Relaxed crystal structures

ZnBeTe2 (Pmc21), relaxed in r2SCAN:
{"group": "Pmc2_1", "cell": {"a": 4.138, "b": 7.205, "c": 6.843}, "sites": [["Zn", "2a", 0, 0.3299, 0], ["Be", "2b", 0.5, 0.8383, 0.9967], ["Te", "2a", 0, 0.3201, 0.3855], ["Te", "2b", 0.5, 0.8487, 0.3574]]}

ZnBeTe2 (Pmn21), relaxed in r2SCAN:
{"group": "Pmn2_1", "cell": {"a": 4.143, "b": 14.438, "c": 6.839}, "sites": [["Zn", "2a", 0, 0.0485, 0], ["Zn", "2a", 0, 0.2182, 0.5007], ["Be", "2a", 0, 0.6978, 0.495], ["Be", "2a", 0, 0.537, 0.991], ["Te", "2a", 0, 0.0452, 0.3805], ["Te", "2a", 0, 0.2229, 0.8845], ["Te", "2a", 0, 0.6939, 0.8569], ["Te", "2a", 0, 0.5396, 0.3619]]}

HgZn2Be3Te6 (Pmc21), relaxed in r2SCAN:
{"group": "Pmc2_1", "cell": {"a": 4.17, "b": 21.98, "c": 6.927}, "sites": [["Be", "2b", 0.5, 0.0531, 0.4958], ["Te", "2b", 0.5, 0.0493, 0.8555], ["Zn", "2a", 0, 0.1068, -0.0001], ["Te", "2a", 0, 0.1047, 0.3838], ["Zn", "2a", 0, 0.2195, 0.5001], ["Te", "2a", 0, 0.2213, 0.884], ["Be", "2b", 0.5, 0.2726, 0.997], ["Te", "2b", 0.5, 0.2775, 0.3551], ["Be", "2b", 0.5, 0.3793, 0.5001], ["Te", "2b", 0.5, 0.3732, 0.851], ["Hg", "2a", 0, 0.4434, 1.0063], ["Te", "2a", 0, 0.4327, 0.4069]]}

Zn2Be3Te5 (Cmc21), relaxed in r2SCAN:
{"group": "Cmc2_1", "cell": {"a": 4.11, "b": 35.824, "c": 6.787}, "sites": [["Zn", "4a", 0, 0.2301, 0], ["Zn", "4a", 0, 0.1618, 0.5011], ["Be", "4a", 0, 0.6274, 0.9958], ["Be", "4a", 0, 0.5627, 0.4926], ["Be", "4a", 0, 0.0323, 0.9913], ["Te", "4a", 0, 0.2315, 0.382], ["Te", "4a", 0, 0.1597, 0.886], ["Te", "4a", 0, 0.6259, 0.3582], ["Te", "4a", 0, 0.5635, 0.8632], ["Te", "4a", 0, 0.0318, 0.3637]]}

Zn2Be3Te5 (C2), relaxed in r2SCAN:
{"group": "C2", "cell": {"a": 13.074, "b": 5.845, "c": 9.242, "beta": 135.27}, "sites": [["Be", "2a", 0, 0, 0], ["Zn", "4c", 0.4037, -0.0019, 0.2037], ["Be", "4c", 0.7975, -0.0026, 0.4019], ["Te", "4c", 0.1966, 0.2482, 0.1115], ["Te", "4c", 0.6092, 0.2628, 0.3031], ["Te", "2b", 0, 0.2153, 0.5]]}

Zn2Be3Te5 (P21), relaxed in r2SCAN:
{"group": "P2_1", "cell": {"a": 7.107, "b": 6.789, "c": 10.895, "beta": 109.02}, "sites": [["Be", "2a", 0.9255, 0, 0.6954], ["Be", "2a", 0.5269, 0.0003, 0.8953], ["Zn", "2a", 0.1372, 0.0021, 0.1008], ["Zn", "2a", 0.7357, 0.0019, 0.3028], ["Be", "2a", 0.338, -0.0018, 0.5047], ["Te", "2a", 0.9139, 0.3624, 0.6868], ["Te", "2a", 0.5247, 0.3615, 0.9111], ["Te", "2a", 0.1479, 0.3893, 0.1109], ["Te", "2a", 0.7401, 0.391, 0.3008], ["Te", "2a", 0.3387, 0.3636, 0.4912]]}
